Relaxed structures from a DFT study of interstitial H near the interface of ZrO2/SiO2 on Si(001)

They can include metastable forms and reference structures, such as a clean host or a free molecule. Learned potentials proposed many of the starting structures, and made any amorphous part.

A periodic cell (H5O130Si122Zr33, net moment 1 μB), relaxed in r2SCAN:
290
Lattice="10.8885 0 0 0 10.8885 0 1.0815 -0.3679 38.1182" pbc="T T T"
O 2.848 2.736 0.166
O 8.306 8.12 0.225
Si 4.03 3.859 0.306
Si 9.452 9.274 0.297
Si 1.587 1.738 0.437
Si 1.991 7.045 0.407
Si 4.087 9.387 0.436
Si 7.191 6.975 0.52
Si 7.505 1.802 0.592
Si 9.174 3.583 0.627
Si 2.815 0.055 1.634
Si 0.231 8.149 1.571
Si 8.473 0.025 1.744
Si 5.666 2.783 1.675
Si 3.023 5.463 1.746
Si 8.298 5.388 1.82
Si 5.619 8.199 1.762
Si 0.093 2.767 1.874
Si 4.259 1.381 2.998
Si 9.771 6.798 3.024
Si 1.518 9.536 3.023
Si 1.55 4.161 3.094
Si 7.016 9.576 3.069
Si 9.774 1.302 3.219
Si 6.916 4.108 3.182
Si 4.331 6.81 3.153
Si 5.613 0.03 4.408
Si 2.914 2.741 4.399
Si 2.898 8.194 4.41
Si 8.384 8.169 4.391
Si 8.337 2.711 4.465
Si 0.201 5.492 4.465
Si 0.243 10.841 4.518
Si 5.633 5.471 4.558
Si 1.591 1.377 5.815
Si 6.965 1.368 5.804
Si 4.235 4.087 5.824
Si 9.72 4.095 5.803
Si 7.043 6.839 5.833
Si 1.551 6.852 5.807
Si 4.267 9.547 5.791
Si 9.711 9.505 5.814
Si 8.343 0.004 7.14
Si 2.931 0.021 7.189
Si 5.62 2.735 7.16
Si 11.086 2.732 7.163
Si 8.376 5.449 7.194
Si 2.893 5.476 7.158
Si 5.645 8.195 7.164
Si 11.064 8.164 7.18
Si 4.298 1.387 8.547
Si 9.695 1.367 8.509
Si 1.546 4.122 8.521
Si 6.984 4.077 8.529
Si 4.277 6.812 8.518
Si 1.528 9.537 8.516
Si 7.009 9.554 8.531
Si 9.724 6.813 8.566
Si 5.678 0.037 9.895
Si 11.026 -0.014 9.867
Si 8.328 2.704 9.898
Si 2.94 2.789 9.864
Si 5.631 5.443 9.888
Si 11.078 5.449 9.914
Si 2.903 8.177 9.858
Si 8.348 8.186 9.906
Si 1.534 1.398 11.101
Si 9.662 4.1 11.234
Si 4.286 9.56 11.18
Si 7.008 1.351 11.342
Si 4.306 4.103 11.307
Si 1.567 6.822 11.252
Si 6.97 6.826 11.25
Si 9.678 9.537 11.311
Si 2.931 0.098 12.426
Si 11.057 2.686 12.471
Si 2.952 5.511 12.634
Si 8.321 5.48 12.619
Si 5.53 8.137 12.552
Si 11.092 8.177 12.613
Si 5.664 2.732 12.707
Si 8.321 -0.037 12.757
Si 1.532 4.047 13.76
Si 1.647 9.613 13.778
Si 4.266 1.29 13.96
Si 9.792 1.352 13.952
Si 9.714 6.833 13.975
Si 7.01 4.13 14.075
Si 4.232 6.906 14.085
Si 7.325 9.915 14.749
Si 2.625 2.506 15.111
Si 10.941 5.207 15.111
Si 0.545 0.189 15.21
Si 8.737 2.992 15.237
Si 3.253 8.752 15.24
Si 5.861 5.789 15.349
Si 5.043 10.377 15.304
Si 8.273 7.879 15.553
H 7.928 -0.01 15.728
O 1.559 1.392 15.666
O 9.85 4.112 15.723
O 7.036 6.838 15.759
H 0.842 5.843 16.191
O 3.09 3.313 16.445
O 8.197 2.247 16.584
O 11.19 10.236 16.605
H 5.103 -0.027 16.718
O 2.47 8.63 16.708
O 5.152 5.423 16.771
O 8.936 8.034 17.049
Si 1.286 9.356 17.573
Si 2.634 3.373 17.998
O 6.53 3.6 17.999
Si 7.902 2.746 18.091
O 1.113 3.968 18.124
O 10.091 5.897 18.073
Si 5.344 4.681 18.185
Si 9.826 7.479 18.285
O 11.248 8.249 18.301
O 2.716 1.893 18.618
O 9.283 3.462 18.59
O 3.862 4.211 18.676
Si 10.562 4.482 18.721
O 1.991 10.262 18.712
O 7.489 1.519 19.034
O 5.934 5.627 19.363
Si 2.099 0.75 19.561
O 9.032 7.718 19.705
O 0.603 1.264 19.954
O 6.682 10.1 20.04
Si 7.568 0.56 20.319
O 10.8 4.737 20.292
O 9.16 0.25 20.502
O 2.977 0.551 20.901
Si 6.401 5.217 20.865
Si 10.426 1.022 21.122
O 7.858 4.573 21.109
Si 9.223 8.002 21.294
Zr 5.996 8.822 21.372
O 5.328 4.157 21.501
O 6.385 6.672 21.596
O 10.408 8.964 21.624
O 7.112 1.217 21.716
O 3.288 5.746 21.753
O 10.05 2.405 21.948
Zr 9.748 4.465 21.884
O 4.149 8.227 21.978
O 7.881 8.6 22.101
O 2.896 3.13 22.209
O 9.362 6.606 22.162
Si 3.934 4.352 22.266
O 1.557 7.651 22.257
O 11.086 0.281 22.409
Si 3.033 7.164 22.474
O 5.36 10.314 22.649
Zr 3.195 1.015 22.821
O 11.326 4.806 23.222
Zr 0.704 9.214 23.207
Zr 7.604 6.638 23.421
O 2.595 9.948 23.375
Zr 6.615 0.857 23.62
O 4.923 1.959 23.685
O 1.648 1.799 23.83
O 3.891 4.571 23.925
O 6.491 5.01 23.938
O 8.884 4.866 24.02
Zr 10.461 1.53 24.05
O 8.442 1.996 24.096
O 3.359 7.182 24.143
O 5.903 7.619 24.147
Zr 1.884 3.819 24.238
Zr 4.451 9.197 24.234
Zr 10.449 6.016 24.836
O 11.485 7.827 24.788
O 10.659 10.598 24.845
O 8.749 7.459 24.885
O 6.271 10.141 24.97
Zr 5.049 5.928 25.103
O 3.751 0.302 25.187
Zr 7.548 3.618 25.154
O 11.013 3.08 25.345
O 1.404 5.459 25.575
O 6.616 1.671 25.653
Zr 4.564 2.2 25.84
O 2.738 3.02 26.003
O 5.617 4.008 26.067
Zr 2.157 7.299 26.148
O 3.744 8.741 26.15
O 6.725 6.265 26.454
O 8.616 9.764 26.634
O 3.779 6.009 26.653
O 9.802 5.992 26.72
Zr 6.818 -0.232 26.87
Zr 8.317 7.588 26.898
Zr 10.535 10.406 26.923
O 1.497 0.78 27.007
O 1.311 9.12 27.017
Zr 3.059 10.455 27.039
O 8.025 3.742 27.061
O 9.948 1.458 27.155
Zr 0.958 2.731 27.254
O 4.744 0.874 27.481
O 6.496 8.825 27.704
Zr 6.522 4.902 28.038
O 10.002 7.958 28.141
O 1.888 6.843 28.204
O 7.299 1.117 28.335
O 10.421 3.924 28.343
O 2.275 3.744 28.464
Zr 8.924 2.476 28.568
O 4.925 3.653 28.605
Zr 3.378 5.455 28.656
O 8.048 6.184 28.696
Zr 9.987 5.873 28.901
O 5.229 6.382 29.011
O 2.839 9.65 29.019
O 10.636 10.338 29.039
Zr 0.866 8.52 29.145
Zr 5.626 1.856 29.375
O 0.881 1.876 29.537
O 7.32 3.452 29.576
Zr 5.792 8.326 29.56
O 5.428 10.496 29.85
O 3.727 1.495 30.044
O 11.062 6.973 30.294
Zr 2.343 2.953 30.381
O 9.252 1.85 30.48
O 2.869 5.107 30.544
O 7.408 8.209 30.566
Zr 3.603 10.348 30.703
Zr 10.897 0.482 30.783
O 9.567 4.649 30.929
O 4.446 8.475 31.101
O 0.99 9.381 31.064
O 5.857 2.489 31.437
Zr 7.933 3.242 31.596
O 1.959 0.89 31.803
O 1.06 3.679 31.882
Si 7.714 8.411 32.14
O 3.529 3.387 32.249
Si 10.587 4.511 32.164
O 7.076 4.946 32.263
Zr 11.179 7.904 32.348
O 9.179 7.866 32.417
O 9.879 0.057 32.488
O 2.426 7.221 32.463
O 7.447 9.956 32.519
Si 4.845 2.598 32.711
Zr 2.533 5.184 32.67
O 7.824 1.705 32.846
O 11.233 5.835 32.813
O 3.193 9.848 32.91
O 6.519 7.589 32.965
Si 8.407 0.236 33.134
O 4.267 1.122 33.098
Si 2.749 0.492 33.19
O 4.741 5.94 33.182
Zr 4.084 7.974 33.192
O 9.765 3.612 33.281
Si 6.388 5.939 33.3
O 5.449 3.315 34.048
O 11.202 8.734 34.157
O 1.921 0.793 34.509
O 2.415 5.207 34.636
O 7.201 5.826 34.71
O 8.26 0.06 34.757
Si 9.985 3.447 34.936
O 3.406 7.613 35.045
O 11.509 2.892 35.28
O 3.487 2.546 35.531
O 8.791 2.511 35.46
O 9.644 4.917 35.505
O 9.252 7.472 35.451
Si 1.955 1.963 35.642
Si 5.115 2.8 35.575
Si 10.745 8.147 35.583
O 6.199 1.572 35.727
Si 8.488 6.061 35.682
Si 2.424 6.454 35.664
Si 7.812 1.245 35.763
O 11.81 6.989 35.957
O 5.437 3.806 36.821
O 10.794 9.233 36.82
O 1.862 1.268 37.105
O 2.851 5.875 37.124
O 7.855 5.998 37.178
O 8.155 0.783 37.264
H 5.815 9.589 37.341
H 10.743 3.636 37.417
O 4.085 7.883 38.082

A periodic cell (H5O130Si122Zr33, charge +1), relaxed in r2SCAN:
290
Lattice="10.8885 0 0 0 10.8885 0 1.0815 -0.3679 38.1182" pbc="T T T"
O 2.857 2.728 0.154
O 8.319 8.111 0.22
Si 4.036 3.853 0.301
Si 9.459 9.269 0.298
Si 1.593 1.732 0.428
Si 2 7.043 0.404
Si 4.098 9.381 0.439
Si 7.2 6.97 0.519
Si 7.512 1.798 0.587
Si 9.181 3.578 0.625
Si 2.822 0.049 1.632
Si 0.24 8.144 1.572
Si 8.478 0.02 1.741
Si 5.673 2.777 1.672
Si 3.029 5.456 1.742
Si 8.306 5.382 1.82
Si 5.63 8.192 1.765
Si 0.102 2.76 1.87
Si 4.268 1.374 2.997
Si 9.781 6.79 3.025
Si 1.528 9.529 3.024
Si 1.559 4.152 3.092
Si 7.029 9.57 3.072
Si 9.783 1.293 3.217
Si 6.924 4.099 3.182
Si 4.34 6.8 3.152
Si 5.624 0.023 4.409
Si 2.925 2.733 4.4
Si 2.91 8.185 4.412
Si 8.399 8.163 4.395
Si 8.347 2.702 4.466
Si 0.212 5.483 4.466
Si 0.252 10.833 4.519
Si 5.642 5.462 4.559
Si 1.602 1.368 5.816
Si 6.977 1.358 5.81
Si 4.246 4.077 5.829
Si 9.73 4.086 5.804
Si 1.565 6.84 5.81
Si 7.053 6.832 5.833
Si 4.281 9.538 5.792
Si 9.729 9.494 5.823
Si 8.356 -0.009 7.146
Si 2.945 0.012 7.189
Si 0.209 2.721 7.164
Si 5.63 2.724 7.166
Si 8.387 5.444 7.192
Si 2.906 5.467 7.167
Si 5.657 8.185 7.169
Si 11.088 8.152 7.191
Si 9.71 1.353 8.512
Si 1.556 4.11 8.526
Si 6.991 4.077 8.528
Si 4.29 6.804 8.529
Si 1.563 9.521 8.528
Si 7.022 9.54 8.54
Si 4.308 1.374 8.555
Si 9.738 6.801 8.569
Si 5.686 0.02 9.904
Si 11.049 -0.034 9.866
Si 8.336 2.701 9.885
Si 2.948 2.777 9.872
Si 5.646 5.439 9.901
Si 11.089 5.436 9.922
Si 2.942 8.176 9.892
Si 8.362 8.167 9.915
Si 1.554 1.37 11.109
Si 9.669 4.078 11.233
Si 4.344 9.533 11.235
Si 7.018 1.354 11.326
Si 4.312 4.097 11.311
Si 1.575 6.817 11.256
Si 6.99 6.805 11.269
Si 9.7 9.523 11.309
Si 2.958 0.083 12.447
Si 11.039 2.637 12.462
Si 2.957 5.51 12.639
Si 8.339 5.451 12.635
Si 11.103 8.162 12.632
Si 8.319 -0.05 12.732
Si 5.672 2.726 12.705
Si 5.67 8.175 12.665
Si 1.506 4.033 13.725
Si 1.663 9.602 13.796
Si 4.276 1.308 13.983
Si 9.771 1.309 13.973
Si 9.737 6.802 14.008
Si 7.004 4.113 14.092
Si 4.243 6.915 14.083
Si 6.987 9.476 14.19
Si 2.591 2.509 15.075
Si 10.931 5.138 15.133
Si 0.55 0.177 15.213
Si 8.714 2.942 15.246
Si 3.278 8.767 15.264
Si 5.088 10.394 15.292
Si 5.834 5.772 15.357
Si 8.218 7.847 15.499
O 1.549 1.396 15.678
O 9.847 4.037 15.769
O 7.046 6.76 15.837
H 0.866 5.683 16.246
O 2.972 3.373 16.434
O 8.163 2.161 16.586
O 11.2 10.252 16.629
H 5.365 -0.069 16.696
O 2.493 8.644 16.741
O 5.067 5.439 16.772
O 8.883 8.129 16.994
Si 1.279 9.341 17.576
O 6.4 3.539 17.893
Si 2.695 3.283 17.992
O 10.004 5.927 17.976
Si 7.767 2.695 18.052
Si 5.299 4.685 18.165
Si 9.758 7.54 18.224
O 0.948 3.611 18.321
O 11.219 8.219 18.254
O 2.784 1.806 18.581
O 9.112 3.492 18.586
O 3.803 4.217 18.691
Si 10.305 4.559 18.744
O 1.935 10.219 18.775
H 0.732 2.785 18.857
O 7.364 1.528 19.057
O 5.946 5.576 19.341
Si 2.14 0.703 19.586
O 9 7.732 19.664
O 0.665 1.395 19.909
O 6.719 10.07 20.022
O 9.218 0.325 20.348
Si 7.591 0.535 20.302
O 10.69 4.824 20.254
O 2.992 0.538 20.921
Si 6.388 5.219 20.868
Si 10.44 1.078 21.071
O 7.839 4.569 21.12
Si 9.205 8.02 21.26
Zr 5.979 8.839 21.378
O 5.306 4.165 21.491
O 6.374 6.689 21.559
O 10.387 8.991 21.574
O 7.204 1.138 21.738
O 3.269 5.755 21.737
O 10.054 2.449 21.889
Zr 9.711 4.491 21.937
O 4.125 8.24 21.924
O 9.345 6.627 22.126
O 7.874 8.613 22.088
O 2.889 3.133 22.201
O 1.538 7.665 22.227
O 11.09 0.312 22.339
Si 3.916 4.364 22.263
Si 3.017 7.181 22.448
O 5.333 10.342 22.645
Zr 3.208 1.026 22.866
O 11.324 4.824 23.204
Zr 0.685 9.227 23.174
Zr 7.598 6.681 23.411
O 2.574 9.953 23.362
Zr 6.621 0.859 23.635
O 4.942 1.986 23.677
O 1.637 1.809 23.822
O 3.878 4.592 23.914
O 6.491 5.044 23.911
Zr 10.458 1.543 24.033
O 8.882 4.893 23.989
O 8.445 2.034 24.071
O 3.352 7.207 24.115
O 5.892 7.654 24.106
Zr 1.876 3.834 24.244
Zr 4.433 9.218 24.227
Zr 10.443 6.039 24.84
O 11.479 7.842 24.76
O 10.639 10.611 24.801
O 8.746 7.479 24.872
O 6.26 10.156 24.968
O 3.74 0.331 25.144
Zr 7.537 3.638 25.141
Zr 5.045 5.951 25.083
O 11.004 3.094 25.328
O 6.625 1.687 25.648
O 1.4 5.476 25.565
Zr 4.568 2.22 25.849
O 2.736 3.03 25.99
O 5.611 4.028 26.031
Zr 2.154 7.319 26.134
O 3.74 8.765 26.136
O 6.72 6.279 26.427
O 3.776 6.03 26.628
O 8.609 9.78 26.618
O 9.795 6.004 26.709
Zr 6.808 -0.226 26.879
Zr 8.308 7.605 26.897
Zr 10.526 10.424 26.91
O 1.485 0.794 26.967
O 8.019 3.761 27.04
O 1.299 9.133 26.993
Zr 3.043 10.471 27.03
O 9.939 1.474 27.137
Zr 0.949 2.744 27.255
O 4.739 0.869 27.456
O 6.502 8.824 27.695
Zr 6.517 4.916 28.023
O 9.991 7.966 28.133
O 1.895 6.868 28.186
O 7.294 1.129 28.326
O 10.413 3.939 28.329
O 2.272 3.759 28.446
Zr 8.917 2.49 28.559
O 4.927 3.646 28.559
Zr 3.37 5.471 28.643
O 8.035 6.203 28.68
Zr 9.974 5.884 28.906
O 5.225 6.384 28.99
O 2.821 9.682 28.998
O 10.63 10.354 29.012
Zr 0.855 8.532 29.133
Zr 5.626 1.871 29.374
O 0.883 1.886 29.504
O 7.317 3.472 29.561
Zr 5.791 8.329 29.558
O 5.426 10.503 29.826
O 3.727 1.509 30.025
O 11.065 6.979 30.276
Zr 2.34 2.966 30.37
O 9.256 1.868 30.462
O 2.877 5.114 30.526
O 7.406 8.213 30.56
Zr 3.604 10.36 30.689
Zr 10.896 0.495 30.768
O 9.563 4.67 30.914
O 0.974 9.394 31.045
O 4.436 8.484 31.078
O 5.854 2.507 31.422
Zr 7.931 3.26 31.593
O 1.954 0.905 31.781
O 1.055 3.695 31.859
Si 7.713 8.419 32.136
O 3.525 3.397 32.236
Si 10.584 4.526 32.152
O 7.072 4.96 32.255
O 9.18 7.873 32.404
Zr 11.179 7.919 32.35
O 9.877 0.071 32.466
O 2.426 7.232 32.451
O 7.449 9.966 32.503
Si 4.841 2.608 32.7
Zr 2.533 5.196 32.665
O 7.822 1.714 32.823
O 11.233 5.848 32.8
O 3.182 9.859 32.884
O 6.515 7.601 32.958
Si 8.406 0.246 33.121
O 4.264 1.127 33.067
Si 2.743 0.504 33.172
O 4.738 5.952 33.171
Zr 4.079 7.986 33.191
O 9.762 3.624 33.263
Si 6.385 5.951 33.297
O 5.447 3.319 34.037
O 11.198 8.744 34.153
O 1.918 0.803 34.491
O 2.416 5.216 34.624
O 8.265 0.071 34.742
O 7.198 5.836 34.704
Si 9.985 3.455 34.925
O 3.402 7.621 35.033
O 11.51 2.899 35.265
O 8.79 2.52 35.442
O 9.249 7.48 35.443
O 3.488 2.549 35.514
O 9.645 4.926 35.489
Si 1.956 1.968 35.633
Si 5.116 2.801 35.568
Si 10.742 8.154 35.582
O 6.202 1.574 35.711
Si 8.488 6.067 35.678
Si 2.422 6.46 35.661
Si 7.816 1.251 35.755
O 11.807 6.992 35.942
O 5.44 3.805 36.814
O 10.798 9.235 36.82
O 1.866 1.27 37.093
O 2.852 5.881 37.115
O 7.861 5.997 37.175
O 8.163 0.789 37.253
H 5.83 9.584 37.346
H 10.747 3.632 37.413
O 4.098 7.876 38.08

A periodic cell (H5O130Si122Zr33, charge +1), relaxed in r2SCAN:
290
Lattice="10.8885 0 0 0 10.8885 0 1.0815 -0.3679 38.1182" pbc="T T T"
O 2.858 2.731 0.148
O 8.322 8.112 0.215
Si 4.037 3.857 0.303
Si 9.459 9.273 0.301
Si 1.595 1.736 0.428
Si 2.001 7.046 0.409
Si 4.101 9.382 0.437
Si 7.202 6.973 0.52
Si 7.513 1.801 0.589
Si 9.183 3.579 0.625
Si 2.825 0.051 1.629
Si 0.241 8.148 1.572
Si 8.479 0.022 1.743
Si 5.674 2.78 1.672
Si 3.031 5.459 1.744
Si 8.308 5.384 1.818
Si 5.632 8.195 1.765
Si 0.104 2.762 1.869
Si 4.27 1.376 2.995
Si 9.783 6.792 3.023
Si 1.532 9.532 3.023
Si 1.561 4.154 3.092
Si 7.031 9.572 3.072
Si 9.786 1.296 3.216
Si 6.927 4.101 3.18
Si 4.344 6.802 3.152
Si 5.626 0.025 4.408
Si 2.928 2.734 4.399
Si 2.912 8.187 4.41
Si 8.402 8.164 4.394
Si 8.349 2.704 4.464
Si 0.214 5.486 4.464
Si 0.256 10.835 4.518
Si 5.645 5.463 4.558
Si 1.606 1.369 5.814
Si 6.98 1.36 5.806
Si 4.25 4.077 5.826
Si 9.733 4.088 5.801
Si 1.567 6.842 5.807
Si 7.057 6.833 5.831
Si 4.284 9.539 5.79
Si 9.733 9.495 5.821
Si 8.358 -0.008 7.141
Si 2.949 0.013 7.187
Si 0.212 2.724 7.159
Si 5.635 2.725 7.164
Si 8.391 5.445 7.19
Si 2.908 5.466 7.161
Si 0.203 8.155 7.189
Si 5.66 8.186 7.165
Si 9.714 1.355 8.504
Si 1.56 4.11 8.521
Si 6.997 4.077 8.526
Si 4.292 6.803 8.52
Si 1.567 9.523 8.528
Si 7.025 9.541 8.534
Si 4.313 1.374 8.552
Si 9.742 6.802 8.566
Si 5.69 0.018 9.9
Si 11.052 -0.028 9.86
Si 8.344 2.7 9.881
Si 2.952 2.777 9.867
Si 5.646 5.439 9.892
Si 11.094 5.436 9.917
Si 2.946 8.172 9.886
Si 8.365 8.17 9.91
Si 1.557 1.373 11.106
Si 9.68 4.075 11.229
Si 4.348 9.526 11.229
Si 7.024 1.352 11.32
Si 4.315 4.097 11.305
Si 1.581 6.814 11.252
Si 6.987 6.806 11.257
Si 9.703 9.53 11.3
Si 2.96 0.075 12.435
Si 11.057 2.648 12.469
Si 8.334 5.448 12.614
Si 2.96 5.505 12.637
Si 11.104 8.165 12.616
Si 8.326 -0.047 12.731
Si 5.674 2.72 12.694
Si 5.677 8.173 12.664
Si 1.524 4.034 13.751
Si 1.665 9.597 13.788
Si 4.275 1.299 13.963
Si 9.781 1.316 13.968
Si 9.727 6.804 13.972
Si 7.009 4.107 14.076
Si 4.252 6.904 14.079
Si 6.997 9.474 14.19
Si 2.619 2.502 15.094
Si 10.933 5.173 15.115
Si 0.557 0.18 15.203
Si 8.731 2.961 15.235
Si 3.285 8.76 15.248
Si 5.091 10.391 15.278
Si 5.844 5.756 15.351
Si 8.228 7.834 15.491
O 1.56 1.389 15.677
O 9.848 4.072 15.743
O 7.049 6.754 15.823
H 0.832 5.795 16.207
O 3.072 3.314 16.439
O 8.202 2.19 16.588
O 11.196 10.256 16.628
H 5.355 -0.067 16.683
O 2.495 8.639 16.728
O 5.097 5.401 16.767
O 8.902 8.09 16.986
Si 1.272 9.319 17.552
Si 2.633 3.378 17.981
O 6.599 3.676 17.971
O 9.992 5.89 18.04
Si 7.907 2.74 18.074
O 1.104 3.957 18.154
Si 5.347 4.684 18.177
Si 9.765 7.494 18.226
O 11.221 8.206 18.25
O 2.642 1.87 18.588
O 9.353 3.361 18.595
O 3.887 4.139 18.688
Si 10.538 4.514 18.703
O 1.928 10.219 18.753
O 7.418 1.558 19.04
H 10.975 1.681 19.11
O 5.893 5.642 19.363
Si 2.163 0.696 19.542
O 9.002 7.762 19.661
O 11.411 1.292 19.892
O 6.621 10.121 20.021
Si 7.501 0.575 20.303
O 10.772 4.784 20.269
O 9.124 0.284 20.422
O 2.875 0.569 20.941
Si 6.383 5.242 20.859
O 7.846 4.599 21.08
Si 10.299 1.038 21.189
Si 9.2 8.041 21.253
Zr 5.963 8.84 21.377
O 5.32 4.179 21.508
O 6.375 6.702 21.581
O 10.388 9.004 21.588
O 7.118 1.207 21.726
O 3.267 5.755 21.744
O 9.999 2.45 21.917
Zr 9.729 4.528 21.88
O 4.114 8.246 21.938
O 9.34 6.646 22.123
O 7.866 8.643 22.07
O 2.894 3.135 22.221
O 1.53 7.66 22.24
Si 3.924 4.368 22.27
O 11.067 0.318 22.383
Si 3.01 7.178 22.457
O 5.317 10.349 22.647
Zr 3.185 1.04 22.904
O 11.314 4.822 23.213
Zr 0.678 9.213 23.197
Zr 7.596 6.682 23.412
O 2.557 9.959 23.369
Zr 6.595 0.872 23.64
O 4.921 2 23.697
O 1.615 1.824 23.838
O 3.875 4.604 23.923
O 6.484 5.052 23.916
O 8.873 4.899 23.994
Zr 10.444 1.56 24.117
O 8.431 2.014 24.086
O 3.346 7.212 24.123
O 5.889 7.662 24.114
Zr 4.426 9.219 24.228
Zr 1.873 3.854 24.25
Zr 10.431 6.03 24.849
O 11.471 7.84 24.773
O 10.641 10.611 24.829
O 8.745 7.483 24.875
O 6.241 10.164 24.972
O 3.719 0.347 25.143
Zr 7.529 3.647 25.137
Zr 5.042 5.961 25.09
O 10.995 3.122 25.357
O 1.399 5.484 25.569
O 6.609 1.693 25.654
Zr 4.561 2.234 25.871
O 2.727 3.037 26
O 5.608 4.039 26.034
Zr 2.149 7.323 26.144
O 3.732 8.774 26.137
O 6.718 6.285 26.432
O 3.773 6.039 26.637
O 8.595 9.782 26.619
O 9.793 6.008 26.72
Zr 6.793 -0.224 26.882
Zr 8.302 7.61 26.9
Zr 10.512 10.414 26.931
O 1.473 0.797 26.975
O 8.017 3.765 27.036
O 1.294 9.136 27.003
Zr 3.031 10.476 27.035
O 9.927 1.473 27.122
Zr 0.953 2.748 27.279
O 4.731 0.864 27.461
O 6.492 8.826 27.698
Zr 6.515 4.918 28.024
O 9.988 7.982 28.134
O 1.895 6.874 28.197
O 7.289 1.13 28.328
O 10.407 3.941 28.337
O 4.927 3.639 28.549
O 2.274 3.768 28.457
Zr 8.91 2.488 28.555
Zr 3.37 5.48 28.652
O 8.032 6.209 28.684
Zr 9.969 5.887 28.912
O 5.227 6.383 28.997
O 2.816 9.69 29.004
O 10.624 10.363 29.026
Zr 0.853 8.537 29.144
Zr 5.625 1.872 29.381
O 0.886 1.892 29.504
O 7.317 3.476 29.559
Zr 5.79 8.331 29.564
O 5.426 10.507 29.832
O 3.726 1.514 30.029
O 11.06 6.984 30.279
Zr 2.341 2.971 30.38
O 9.257 1.876 30.459
O 2.883 5.117 30.534
O 7.407 8.218 30.563
Zr 3.603 10.365 30.694
Zr 10.895 0.504 30.778
O 9.561 4.679 30.917
O 4.431 8.486 31.078
O 0.971 9.4 31.053
O 5.85 2.518 31.423
Zr 7.931 3.269 31.594
O 1.954 0.912 31.784
O 1.052 3.701 31.861
Si 7.712 8.424 32.139
O 3.521 3.399 32.244
Si 10.581 4.533 32.155
O 7.069 4.967 32.252
O 9.178 7.879 32.408
Zr 11.177 7.925 32.36
O 9.874 0.08 32.469
O 2.424 7.237 32.455
O 7.446 9.972 32.502
Si 4.841 2.614 32.705
Zr 2.532 5.201 32.674
O 7.817 1.72 32.819
O 11.232 5.854 32.805
O 3.182 9.864 32.885
O 6.512 7.607 32.959
Si 8.401 0.253 33.123
O 4.266 1.129 33.065
Si 2.745 0.51 33.175
O 4.736 5.957 33.174
Zr 4.077 7.99 33.198
O 9.757 3.629 33.263
Si 6.383 5.956 33.299
O 5.449 3.325 34.039
O 11.195 8.754 34.157
O 1.919 0.807 34.492
O 2.415 5.222 34.629
O 8.258 0.077 34.742
O 7.198 5.841 34.703
Si 9.983 3.459 34.926
O 3.4 7.625 35.036
O 11.508 2.903 35.26
O 8.786 2.524 35.439
O 9.248 7.486 35.441
O 3.486 2.557 35.51
O 9.644 4.931 35.487
Si 1.955 1.973 35.634
Si 5.115 2.808 35.572
Si 10.739 8.161 35.587
O 6.199 1.579 35.712
Si 8.487 6.072 35.68
Si 2.42 6.465 35.667
Si 7.812 1.256 35.759
O 11.805 6.998 35.941
O 5.44 3.813 36.814
O 10.797 9.242 36.822
O 1.866 1.275 37.092
O 2.849 5.884 37.119
O 7.86 6.002 37.174
O 8.163 0.793 37.253
H 5.831 9.582 37.342
H 10.745 3.63 37.41
O 4.101 7.877 38.077
